Relaxed structures from a DFT study of the coincidence interface of Si-terminated CoSi2(111) with Al-terminated α-Al2O3(0001)

They can include metastable forms and reference structures, such as a clean host or a free molecule. Learned potentials proposed many of the starting structures, and made any amorphous part.

A slab (Al32Co35O48Si70), relaxed in r2SCAN with the first 2 atoms held:
185
Lattice="9.3964 3.255 0 -7.5171 6.51 0 0 0 44.1556" pbc="T T F"
O -3.458 4.603 11.651
Si 3.696 8.159 26.909
O 0.411 1.513 7.387
O 5.109 3.14 7.386
O 2.254 3.55 7.386
O -0.662 4.19 7.387
Al 0.981 4.712 7.418
O -3.348 4.768 7.389
O 6.953 5.177 7.388
O 4.035 5.817 7.387
Al 5.679 6.339 7.428
O 1.35 6.396 7.386
O -1.504 6.805 7.386
O -4.421 7.445 7.388
Al -2.778 7.967 7.418
O 3.194 8.432 7.388
O 0.278 9.072 7.387
Al 1.921 9.594 7.419
Al -0.899 2.542 8.139
Al 3.8 4.169 8.138
Al -4.657 5.796 8.142
Al 0.041 7.424 8.14
Al 1.92 1.999 8.46
Al 6.619 3.627 8.461
Al -1.838 5.255 8.46
Al 2.86 6.881 8.461
O -1.158 1.018 9.465
O 3.54 2.648 9.463
O 0.55 3.077 9.465
O -2.087 3.528 9.464
O -4.916 4.273 9.465
O 5.249 4.706 9.464
O 2.611 5.156 9.464
O -0.22 5.902 9.464
O -3.208 6.332 9.466
O -5.845 6.783 9.465
O 1.489 7.959 9.464
O -1.147 8.41 9.465
Al 0.981 4.712 10.386
Al 5.681 6.341 10.389
Al -2.779 7.966 10.385
Al 1.921 9.592 10.385
Al -0.897 2.54 10.725
Al 3.8 4.169 10.724
Al -4.656 5.797 10.731
Al 0.04 7.424 10.727
O 0.302 1.351 11.65
O 4.999 2.98 11.648
O 2.17 3.726 11.648
O -0.468 4.175 11.649
O 6.87 5.352 11.649
O 4.231 5.803 11.65
O 1.24 6.233 11.648
O -1.591 6.98 11.649
O -4.225 7.432 11.647
O 3.107 8.607 11.647
O 0.472 9.057 11.648
Al 1.921 1.999 12.652
Al 6.619 3.626 12.654
Al -1.838 5.253 12.654
Al 2.86 6.882 12.652
Al 0.982 4.712 12.973
Al 5.68 6.339 12.974
Al -2.778 7.966 12.971
Al 1.921 9.594 12.971
Al -0.898 2.541 13.687
O 3.43 2.485 13.724
O 0.745 3.063 13.724
O -2.171 3.704 13.727
O 8.129 4.112 13.725
Al 3.8 4.169 13.684
O 5.444 4.691 13.725
O 2.527 5.332 13.724
O -0.328 5.741 13.725
Al -4.657 5.796 13.709
O -3.015 6.318 13.728
O -5.93 6.957 13.727
Al 0.041 7.425 13.693
O 4.37 7.368 13.729
O 1.685 7.946 13.726
O -1.233 8.586 13.725
Si -1.942 2.734 23.97
Si 1.816 2.734 23.97
Si 5.575 2.734 23.97
Si -3.821 5.989 23.97
Si -0.063 5.989 23.97
Si 3.696 5.989 23.97
Si 1.816 9.244 23.97
Co -0.063 1.649 24.624
Co 3.696 1.649 24.624
Co -1.942 4.904 24.624
Co 1.816 4.904 24.624
Co 5.575 4.904 24.624
Co -0.063 8.159 24.624
Co 3.696 8.159 24.624
Si -3.821 3.819 25.397
Si -0.063 3.819 25.397
Si 3.696 3.819 25.397
Si 7.454 3.819 25.397
Si -5.701 7.074 25.397
Si -1.942 7.074 25.397
Si 1.816 7.074 25.397
Si -0.063 1.649 26.909
Si 3.696 1.649 26.909
Si -1.942 4.904 26.909
Si 1.816 4.904 26.909
Si 5.575 4.904 26.909
Si -0.063 8.159 26.909
Co -3.821 3.819 27.701
Co -0.063 3.819 27.701
Co 3.696 3.819 27.701
Co 7.454 3.819 27.701
Co -5.701 7.074 27.701
Co -1.942 7.074 27.701
Co 1.816 7.074 27.701
Si -1.942 2.734 28.455
Si 1.816 2.734 28.455
Si 5.575 2.734 28.455
Si -3.821 5.989 28.455
Si -0.063 5.989 28.455
Si 3.696 5.989 28.455
Si 1.816 9.244 28.455
Si -3.821 3.819 30.001
Si -0.063 3.819 30.001
Si 3.696 3.819 30.001
Si 7.454 3.819 30.001
Si -5.701 7.074 30.001
Si -1.942 7.074 30.001
Si 1.816 7.074 30.001
Co -1.942 2.734 30.761
Co 1.816 2.734 30.761
Co 5.575 2.734 30.761
Co -3.821 5.989 30.761
Co -0.063 5.989 30.761
Co 3.696 5.989 30.761
Co 1.816 9.244 30.761
Si -0.063 1.649 31.521
Si 3.696 1.649 31.521
Si -1.942 4.904 31.521
Si 1.816 4.904 31.521
Si 5.575 4.904 31.521
Si -0.063 8.159 31.521
Si 3.696 8.159 31.521
Si -1.942 2.734 33.066
Si 1.816 2.734 33.067
Si 5.575 2.734 33.066
Si -3.821 5.989 33.066
Si -0.063 5.989 33.066
Si 3.696 5.989 33.066
Si 1.816 9.244 33.066
Co -0.063 1.649 33.82
Co 3.696 1.649 33.82
Co -1.942 4.904 33.82
Co 1.816 4.904 33.82
Co 5.575 4.904 33.82
Co -0.063 8.159 33.82
Co 3.696 8.159 33.82
Si -3.821 3.819 34.613
Si -0.063 3.819 34.613
Si 3.696 3.819 34.613
Si 7.454 3.819 34.613
Si -5.701 7.074 34.613
Si -1.942 7.074 34.613
Si 1.816 7.074 34.613
Si -0.063 1.649 36.125
Si 3.696 1.649 36.125
Si -1.942 4.904 36.125
Si 1.816 4.904 36.125
Si 5.575 4.904 36.125
Si -0.063 8.159 36.125
Si 3.696 8.159 36.125
Co -3.821 3.819 36.898
Co -0.063 3.819 36.898
Co 3.696 3.819 36.898
Co 7.454 3.819 36.898
Co -5.701 7.074 36.898
Co -1.942 7.074 36.898
Co 1.816 7.074 36.898
Si -1.942 2.734 37.551
Si 1.816 2.734 37.551
Si 5.575 2.734 37.551
Si -3.821 5.989 37.551
Si -0.063 5.989 37.551
Si 3.696 5.989 37.551
Si 1.816 9.244 37.551
